Relaxed point defects in Ge8Te7Se (R3m)

Each is one defect in a periodic cell, named by the atoms that it adds and removes. Nearby atoms may have rearranged, and its site needn't be the most stable one. Unless it was free, the lattice is the bulk crystal's, which may come from another functional.

Se in place of one Ge atom (Ge31Se5Te28), relaxed in r2SCAN+rVV10:
64
Lattice="-8.2836 -4.7825 7.2079 0 9.565 7.2079 -8.2836 4.7825 -7.2079" pbc="T T T"
Te -6.261 3.458 -5.175
Te -10.399 3.467 -5.13
Te -8.404 7.08 -5.14
Te -6.242 1.095 -1.564
Te -4.158 4.716 -1.563
Te -6.244 8.242 -1.571
Te -14.546 1.122 -1.499
Te -10.385 1.076 -1.528
Te -2.115 1.099 -1.538
Te -8.315 4.695 -1.463
Te -10.385 8.257 -1.519
Te -8.316 11.846 -1.515
Te -12.419 4.626 -1.399
Ge -12.467 0.065 0.015
Ge -8.299 0.087 -0.038
Ge -6.198 3.789 0.027
Ge -8.301 7.19 -0.04
Ge -10.314 3.684 0.14
Ge -14.463 3.627 0.289
Te -10.365 -1.315 2.006
Se -12.764 2.382 1.993
Te -6.185 5.888 2.033
Te -6.233 -1.322 2.077
Te -8.101 2.34 2.061
Te -10.343 5.84 2.092
Te -14.516 5.873 2.13
Te -2.11 5.869 2.093
Te -4.173 9.448 2.09
Te -12.449 9.452 2.133
Se -4.154 2.297 2.33
Se -8.312 9.492 2.269
Ge -14.466 1.388 3.512
Ge -12.453 4.6 3.48
Ge -8.312 11.928 3.539
Ge -12.428 -2.255 3.558
Ge -4.172 -2.313 3.612
Ge -4.137 4.736 3.566
Ge -0.046 4.874 3.616
Ge -8.238 4.989 3.612
Ge -10.265 8.54 3.641
Ge -6.335 8.575 3.622
Ge -6.052 1.344 3.738
Ge -2.191 1.351 3.686
Se -10.041 1.698 3.652
Te -6.208 3.444 5.732
Te -10.284 3.464 5.658
Te -12.45 7.077 5.72
Te -8.303 7.06 5.712
Te -4.172 7.077 5.748
Te -8.26 -0.13 5.865
Ge -8.32 -4.669 7.216
Ge -8.236 2.286 7.234
Ge -12.459 2.489 7.162
Ge -4.165 9.576 7.157
Ge -10.346 -1.068 7.299
Ge -4.139 2.469 7.259
Ge -14.489 6.083 7.252
Ge -6.202 6.087 7.327
Ge -2.097 6.107 7.293
Ge -10.407 6.161 7.292
Se -8.281 4.716 9.524
Ge -10.251 3.771 10.848
Ge -8.305 7.144 10.763
Ge -6.319 3.764 10.9

Se in place of one Ge atom (Ge31Se5Te28, charge -2), relaxed in r2SCAN+rVV10:
64
Lattice="-8.2836 -4.7825 7.2079 0 9.565 7.2079 -8.2836 4.7825 -7.2079" pbc="T T T"
Te -8.3 6.974 -5.209
Te -10.317 3.397 -5.106
Ge -8.343 2.438 -3.366
Te -10.424 8.253 -1.781
Te -8.33 11.868 -1.771
Te -6.218 8.263 -1.663
Te -2.069 1.085 -1.555
Te -14.536 1.071 -1.509
Te -12.436 4.71 -1.499
Te -4.153 4.689 -1.5
Te -10.42 1.147 -1.379
Te -6.178 1.117 -1.405
Te -8.308 4.774 -1.436
Ge -8.424 7.503 -0.103
Ge -12.517 -0.017 0.03
Ge -0.042 0.066 0.027
Ge -6.513 10.835 -0.006
Ge -8.286 0.156 0.096
Ge -10.345 3.798 0.117
Ge -6.252 3.763 0.086
Se -8.893 10.025 0.728
Te -14.48 5.916 2.01
Te -2.085 5.891 1.994
Te -10.376 -1.329 2.064
Te -6.215 -1.318 2.053
Te -8.303 2.33 2.107
Te -10.348 6.014 2.085
Te -6.24 5.981 2.085
Te -12.391 9.493 2.092
Te -4.156 9.45 2.117
Te -6.303 12.926 2.089
Se -12.431 2.317 2.226
Se -4.183 2.3 2.201
Se -8.267 9.512 2.956
Ge -12.432 4.84 3.542
Ge -4.149 4.786 3.501
Ge -12.467 -2.353 3.567
Ge -2.189 1.227 3.56
Ge -14.427 1.328 3.565
Ge -10.496 1.393 3.603
Ge -6.094 1.384 3.593
Ge -8.298 4.991 3.606
Ge -10.508 8.509 3.905
Ge -5.911 8.325 3.976
Te -10.363 3.483 5.628
Te -6.222 3.496 5.612
Te -8.296 -0.093 5.717
Te -4.069 7.038 5.741
Te -12.428 7.095 5.716
Te -8.294 7.113 5.72
Ge -8.275 2.429 7.126
Ge -12.465 2.501 7.144
Ge -4.102 2.513 7.102
Ge -4.051 9.493 7.201
Ge -10.341 -1.068 7.297
Ge -6.24 -1.092 7.267
Ge -10.389 6.127 7.272
Ge -6.167 6.117 7.258
Se -8.262 4.716 9.417
Ge -8.27 7.106 10.732
Ge -4.112 7.182 10.742
Ge -8.289 0.187 10.796
Ge -6.322 3.711 10.848
Ge -10.219 3.808 10.819

Se in place of one Ge atom (Ge31Se5Te28, charge -1, atomic moments summing to 0.6 μB), loosely relaxed in r2SCAN+rVV10:
64
Lattice="-8.2836 -4.7825 7.2079 0 9.565 7.2079 -8.2836 4.7825 -7.2079" pbc="T T T"
Te -6.264 3.475 -5.157
Te -10.402 3.466 -5.129
Te -8.428 7.093 -5.14
Te -10.366 1.042 -1.554
Te -6.232 1.095 -1.571
Te -4.133 4.772 -1.582
Te -14.547 1.103 -1.5
Te -2.123 1.115 -1.524
Te -8.296 4.7 -1.486
Te -10.388 8.249 -1.515
Te -6.239 8.255 -1.541
Te -8.322 11.857 -1.501
Te -12.412 4.606 -1.405
Ge -12.438 0.021 0.005
Ge -8.288 0.087 -0.022
Ge -6.153 3.838 0.009
Ge -8.291 7.197 -0.041
Ge -10.284 3.683 0.137
Ge -14.493 3.637 0.256
Te -8.018 2.293 1.905
Te -10.364 -1.279 2.031
Se -12.814 2.334 1.97
Te -6.224 -1.345 2.075
Te -10.343 5.795 2.061
Te -6.212 5.884 2.069
Te -2.113 5.879 2.122
Te -12.443 9.437 2.132
Te -4.177 9.48 2.131
Te -14.492 5.841 2.155
Se -4.137 2.296 2.302
Se -8.315 9.482 2.264
Ge -12.413 4.479 3.434
Ge -14.502 1.377 3.511
Se -9.961 1.83 3.48
Ge -8.313 11.934 3.543
Ge -4.172 -2.303 3.637
Ge -12.402 -2.207 3.592
Ge -4.161 4.757 3.586
Ge -8.262 4.912 3.628
Ge -0.021 4.879 3.65
Ge -6.35 8.572 3.638
Ge -6.056 1.342 3.665
Ge -2.198 1.37 3.688
Ge -10.257 8.53 3.65
Te -6.224 3.416 5.728
Te -8.303 7.002 5.668
Te -12.451 7.054 5.728
Te -4.173 7.073 5.74
Te -8.308 -0.1 5.842
Te -10.341 3.537 5.841
Ge -8.319 -4.653 7.227
Ge -4.175 9.586 7.16
Ge -10.362 -1.054 7.288
Ge -8.284 2.318 7.265
Ge -12.435 2.529 7.253
Ge -4.149 2.47 7.267
Ge -14.492 6.075 7.254
Ge -10.409 6.095 7.32
Ge -6.224 6.054 7.286
Ge -2.106 6.108 7.3
Se -8.298 4.726 9.532
Ge -8.322 7.183 10.782
Ge -10.262 3.782 10.859
Ge -6.317 3.768 10.894
